Relaxed structures from a DFT study of HNMe2 adsorbed on bare MgO(100)

They can include metastable forms and reference structures, such as a clean host or a free molecule. Learned potentials proposed many of the starting structures, and made any amorphous part.

A slab (C2H7Mg48NO48), relaxed in r2SCAN+rVV10 with the first 32 atoms held:
106
Lattice="11.8655 0 0 0 11.8655 0 0 0 25" pbc="T T F"
O 1.464 1.476 5
O 4.431 1.476 5
O 7.397 1.476 5
O 10.364 1.476 5
Mg 2.948 2.96 5.04
Mg 5.915 2.96 5.04
Mg 8.881 2.96 5.04
Mg 11.847 2.96 5.04
O 1.464 4.442 5
O 4.431 4.442 5
O 7.397 4.442 5
O 10.364 4.442 5
Mg 2.948 5.926 5.04
Mg 5.915 5.926 5.04
Mg 8.881 5.926 5.04
Mg 11.847 5.926 5.04
O 1.464 7.408 5
O 4.431 7.408 5
O 7.397 7.408 5
O 10.364 7.408 5
Mg 2.948 8.892 5.04
Mg 5.915 8.892 5.04
Mg 8.881 8.892 5.04
Mg 11.847 8.892 5.04
O 1.464 10.375 5
O 4.431 10.375 5
O 7.397 10.375 5
O 10.364 10.375 5
Mg 2.948 11.859 5.04
Mg 5.915 11.859 5.04
Mg 8.881 11.859 5.04
Mg 11.847 11.859 5.04
Mg 1.457 1.468 7.13
Mg 4.43 1.477 7.118
Mg 7.398 1.477 7.117
Mg 10.372 1.468 7.129
O 2.95 2.961 7.118
O 5.914 2.959 7.121
O 8.878 2.961 7.117
O 11.847 2.963 7.119
Mg 1.465 4.441 7.117
Mg 4.431 4.442 7.118
Mg 7.397 4.442 7.118
Mg 10.363 4.441 7.117
O 2.948 5.925 7.12
O 5.914 5.925 7.12
O 8.88 5.926 7.12
O 11.847 5.926 7.119
Mg 1.465 7.409 7.116
Mg 4.431 7.408 7.117
Mg 7.398 7.409 7.119
Mg 10.363 7.409 7.118
O 2.95 8.889 7.117
O 5.914 8.891 7.12
O 8.88 8.891 7.12
O 11.845 8.889 7.12
Mg 1.456 10.384 7.13
Mg 4.43 10.375 7.117
Mg 7.398 10.374 7.117
Mg 10.373 10.384 7.132
O 2.95 11.858 7.12
O 5.914 11.858 7.12
O 8.878 11.856 7.12
O 11.847 11.858 7.137
O 1.481 1.495 9.241
O 4.434 1.476 9.243
O 7.395 1.476 9.243
O 10.346 1.491 9.231
Mg 2.949 2.961 9.194
Mg 5.914 2.958 9.198
Mg 8.879 2.961 9.19
Mg 11.847 2.961 9.188
O 1.464 4.446 9.242
O 4.431 4.443 9.242
O 7.397 4.443 9.242
O 10.364 4.445 9.242
Mg 2.947 5.925 9.198
Mg 5.914 5.925 9.198
Mg 8.881 5.925 9.198
Mg 11.847 5.925 9.197
O 1.465 7.405 9.241
O 4.431 7.408 9.241
O 7.397 7.408 9.243
O 10.364 7.405 9.242
Mg 2.95 8.889 9.188
Mg 5.914 8.892 9.198
Mg 8.878 8.889 9.196
Mg 11.848 8.889 9.184
O 1.479 10.356 9.236
O 4.433 10.375 9.243
O 7.394 10.375 9.241
Mg 2.95 11.859 9.189
Mg 5.914 11.858 9.197
Mg 8.878 11.858 9.185
Mg 11.854 0.004 9.346
O 10.349 10.359 9.259
N 11.853 11.807 11.621
H 1.761 10.703 11.742
H 11.289 10.969 11.734
H 10.183 1.193 11.849
H 1.935 0.583 11.993
H 11.745 1.971 12.098
C 1.309 11.579 12.207
C 11.174 1.057 12.28
H 1.271 11.443 13.296
H 11.094 0.919 13.367

A slab (C2H7Mg48NO48), relaxed in r2SCAN+rVV10 with the first 32 atoms held:
106
Lattice="11.8655 0 0 0 11.8655 0 0 0 25" pbc="T T F"
O 1.464 1.476 5
O 4.431 1.476 5
O 7.397 1.476 5
O 10.364 1.476 5
Mg 2.948 2.96 5.04
Mg 5.915 2.96 5.04
Mg 8.881 2.96 5.04
Mg 11.847 2.96 5.04
O 1.464 4.442 5
O 4.431 4.442 5
O 7.397 4.442 5
O 10.364 4.442 5
Mg 2.948 5.926 5.04
Mg 5.915 5.926 5.04
Mg 8.881 5.926 5.04
Mg 11.847 5.926 5.04
O 1.464 7.408 5
O 4.431 7.408 5
O 7.397 7.408 5
O 10.364 7.408 5
Mg 2.948 8.892 5.04
Mg 5.915 8.892 5.04
Mg 8.881 8.892 5.04
Mg 11.847 8.892 5.04
O 1.464 10.375 5
O 4.431 10.375 5
O 7.397 10.375 5
O 10.364 10.375 5
Mg 2.948 11.859 5.04
Mg 5.915 11.859 5.04
Mg 8.881 11.859 5.04
Mg 11.847 11.859 5.04
Mg 1.474 1.467 7.132
Mg 4.423 1.468 7.129
Mg 7.397 1.477 7.117
Mg 10.364 1.477 7.118
O 2.946 2.962 7.12
O 5.917 2.962 7.116
O 8.881 2.96 7.12
O 11.846 2.96 7.121
Mg 1.463 4.442 7.117
Mg 4.432 4.442 7.117
Mg 7.398 4.443 7.118
Mg 10.364 4.442 7.119
O 2.948 5.926 7.119
O 5.915 5.926 7.12
O 8.881 5.926 7.12
O 11.846 5.925 7.12
Mg 1.464 7.41 7.117
Mg 4.432 7.41 7.118
Mg 7.397 7.409 7.119
Mg 10.363 7.408 7.118
O 2.948 8.889 7.119
O 5.916 8.89 7.118
O 8.88 8.892 7.12
O 11.844 8.89 7.116
Mg 1.473 10.384 7.129
Mg 4.423 10.383 7.13
Mg 7.396 10.374 7.118
Mg 10.364 10.375 7.117
O 2.948 11.859 7.137
O 5.917 11.858 7.12
O 8.881 11.858 7.119
O 11.844 11.86 7.12
O 4.446 1.495 9.232
O 7.399 1.477 9.242
O 10.36 1.476 9.242
Mg 2.948 2.962 9.185
Mg 5.916 2.962 9.188
Mg 8.88 2.959 9.198
Mg 11.845 2.961 9.197
O 1.465 4.446 9.242
O 4.431 4.446 9.242
O 7.398 4.443 9.241
O 10.363 4.443 9.243
Mg 2.948 5.926 9.197
Mg 5.913 5.926 9.198
Mg 8.88 5.926 9.198
Mg 11.848 5.926 9.198
O 1.464 7.407 9.242
O 4.43 7.405 9.243
O 7.398 7.408 9.242
O 10.363 7.408 9.241
Mg 2.948 8.89 9.188
Mg 5.915 8.891 9.194
Mg 8.88 8.893 9.198
Mg 11.844 8.89 9.188
O 1.446 10.361 9.233
O 4.449 10.357 9.241
O 7.401 10.376 9.243
O 10.361 10.375 9.242
Mg 5.916 11.859 9.189
Mg 8.88 11.859 9.197
Mg 11.844 11.858 9.185
O 1.45 1.491 9.261
Mg 2.958 11.848 9.347
N 2.943 0.001 11.624
H 2.236 0.719 11.756
H 4.503 1.393 11.783
H 1.533 10.325 11.795
H 3.217 9.843 12.034
H 4.965 11.567 12.023
C 4.196 0.45 12.233
C 2.48 10.624 12.241
H 4.122 0.562 13.323
H 2.372 10.705 13.331

A slab (C2H7Mg48NO48), relaxed in r2SCAN+rVV10 with the first 32 atoms held:
106
Lattice="11.8655 0 0 0 11.8655 0 0 0 25" pbc="T T F"
O 1.464 1.476 5
O 4.431 1.476 5
O 7.397 1.476 5
O 10.364 1.476 5
Mg 2.948 2.96 5.04
Mg 5.915 2.96 5.04
Mg 8.881 2.96 5.04
Mg 11.847 2.96 5.04
O 1.464 4.442 5
O 4.431 4.442 5
O 7.397 4.442 5
O 10.364 4.442 5
Mg 2.948 5.926 5.04
Mg 5.915 5.926 5.04
Mg 8.881 5.926 5.04
Mg 11.847 5.926 5.04
O 1.464 7.408 5
O 4.431 7.408 5
O 7.397 7.408 5
O 10.364 7.408 5
Mg 2.948 8.892 5.04
Mg 5.915 8.892 5.04
Mg 8.881 8.892 5.04
Mg 11.847 8.892 5.04
O 1.464 10.375 5
O 4.431 10.375 5
O 7.397 10.375 5
O 10.364 10.375 5
Mg 2.948 11.859 5.04
Mg 5.915 11.859 5.04
Mg 8.881 11.859 5.04
Mg 11.847 11.859 5.04
Mg 1.464 1.475 7.117
Mg 4.432 1.475 7.117
Mg 7.397 1.476 7.118
Mg 10.364 1.476 7.118
O 2.948 2.959 7.119
O 5.915 2.959 7.12
O 8.881 2.959 7.12
O 11.846 2.96 7.12
Mg 1.463 4.443 7.117
Mg 4.432 4.443 7.116
Mg 7.398 4.442 7.118
Mg 10.364 4.443 7.119
O 2.946 5.923 7.12
O 5.917 5.923 7.117
O 8.881 5.925 7.12
O 11.846 5.925 7.121
Mg 1.474 7.418 7.132
Mg 4.423 7.417 7.13
Mg 7.397 7.408 7.117
Mg 10.364 7.407 7.118
O 2.948 8.892 7.137
O 5.917 8.892 7.12
O 8.881 8.892 7.119
O 11.844 8.89 7.12
Mg 1.473 10.367 7.129
Mg 4.423 10.368 7.13
Mg 7.396 10.376 7.118
Mg 10.364 10.376 7.117
O 2.948 11.862 7.119
O 5.916 11.86 7.118
O 8.88 11.859 7.12
O 11.844 11.861 7.117
O 1.464 1.478 9.242
O 4.431 1.48 9.242
O 7.398 1.476 9.242
O 10.363 1.476 9.241
Mg 2.948 2.959 9.197
Mg 5.913 2.959 9.198
Mg 8.88 2.959 9.198
Mg 11.848 2.959 9.198
O 1.465 4.439 9.242
O 4.431 4.439 9.242
O 7.398 4.442 9.241
O 10.363 4.442 9.243
Mg 2.949 5.923 9.185
Mg 5.917 5.922 9.188
Mg 8.88 5.926 9.198
Mg 11.845 5.923 9.197
O 4.446 7.389 9.234
O 7.399 7.408 9.243
O 10.36 7.409 9.242
Mg 5.916 8.892 9.189
Mg 8.88 8.892 9.197
Mg 11.845 8.892 9.185
O 1.446 10.39 9.231
O 4.448 10.393 9.241
O 7.401 10.375 9.243
O 10.361 10.375 9.243
Mg 2.947 11.86 9.188
Mg 5.915 11.86 9.194
Mg 8.88 11.858 9.198
Mg 11.845 11.861 9.189
O 1.45 7.394 9.26
Mg 2.956 8.903 9.346
N 2.953 8.867 11.622
H 2.32 8.082 11.749
H 4.634 7.626 11.759
H 1.398 10.26 11.825
H 4.945 9.352 11.997
H 3.023 10.905 12.062
C 4.25 8.537 12.216
C 2.373 10.049 12.261
H 4.198 8.416 13.305
H 2.283 9.939 13.349

A slab (C2H7Mg48NO48), relaxed in r2SCAN+rVV10 with the first 32 atoms held:
106
Lattice="11.8655 0 0 0 11.8655 0 0 0 25" pbc="T T F"
O 1.464 1.476 5
O 4.431 1.476 5
O 7.397 1.476 5
O 10.364 1.476 5
Mg 2.948 2.96 5.04
Mg 5.915 2.96 5.04
Mg 8.881 2.96 5.04
Mg 11.847 2.96 5.04
O 1.464 4.442 5
O 4.431 4.442 5
O 7.397 4.442 5
O 10.364 4.442 5
Mg 2.948 5.926 5.04
Mg 5.915 5.926 5.04
Mg 8.881 5.926 5.04
Mg 11.847 5.926 5.04
O 1.464 7.408 5
O 4.431 7.408 5
O 7.397 7.408 5
O 10.364 7.408 5
Mg 2.948 8.892 5.04
Mg 5.915 8.892 5.04
Mg 8.881 8.892 5.04
Mg 11.847 8.892 5.04
O 1.464 10.375 5
O 4.431 10.375 5
O 7.397 10.375 5
O 10.364 10.375 5
Mg 2.948 11.859 5.04
Mg 5.915 11.859 5.04
Mg 8.881 11.859 5.04
Mg 11.847 11.859 5.04
Mg 1.456 1.467 7.132
Mg 4.431 1.478 7.117
Mg 7.398 1.477 7.117
Mg 10.372 1.468 7.129
O 2.949 2.96 7.12
O 5.914 2.96 7.12
O 8.878 2.962 7.117
O 11.849 2.962 7.12
Mg 1.466 4.442 7.118
Mg 4.431 4.442 7.119
Mg 7.397 4.443 7.118
Mg 10.363 4.442 7.117
O 2.948 5.926 7.12
O 5.914 5.925 7.12
O 8.88 5.926 7.121
O 11.847 5.926 7.12
Mg 1.465 7.41 7.117
Mg 4.431 7.408 7.118
Mg 7.398 7.409 7.118
Mg 10.363 7.41 7.118
O 2.95 8.89 7.117
O 5.914 8.891 7.12
O 8.879 8.89 7.118
O 11.847 8.889 7.12
Mg 1.456 10.384 7.13
Mg 4.431 10.374 7.116
Mg 7.398 10.374 7.117
Mg 10.371 10.383 7.13
O 2.95 11.86 7.119
O 5.914 11.859 7.119
O 8.877 11.858 7.118
O 11.847 11.858 7.137
O 4.434 1.476 9.242
O 7.395 1.476 9.242
O 10.348 1.494 9.23
Mg 2.95 2.962 9.196
Mg 5.915 2.958 9.198
Mg 8.879 2.96 9.19
Mg 11.847 2.961 9.185
O 1.465 4.446 9.242
O 4.432 4.443 9.243
O 7.397 4.443 9.242
O 10.364 4.445 9.244
Mg 2.947 5.926 9.198
Mg 5.914 5.926 9.198
Mg 8.881 5.926 9.199
Mg 11.847 5.926 9.198
O 1.465 7.407 9.244
O 4.432 7.408 9.241
O 7.397 7.408 9.242
O 10.364 7.406 9.243
Mg 2.951 8.89 9.189
Mg 5.915 8.893 9.198
Mg 8.878 8.891 9.194
Mg 11.846 8.89 9.19
O 1.484 10.361 9.237
O 4.434 10.375 9.241
O 7.394 10.376 9.242
O 10.345 10.359 9.24
Mg 2.951 11.857 9.183
Mg 5.915 11.858 9.196
Mg 8.879 11.859 9.187
O 1.48 1.491 9.259
Mg 11.834 11.853 9.345
N 0.035 11.848 11.619
H 0.904 0.499 11.729
H 1.044 10.02 11.733
H 10.75 1.723 11.863
H 11.156 9.935 11.982
H 9.884 0.21 12.111
C 0.192 10.514 12.2
C 10.832 0.724 12.288
H 0.331 10.54 13.288
H 10.983 0.792 13.374
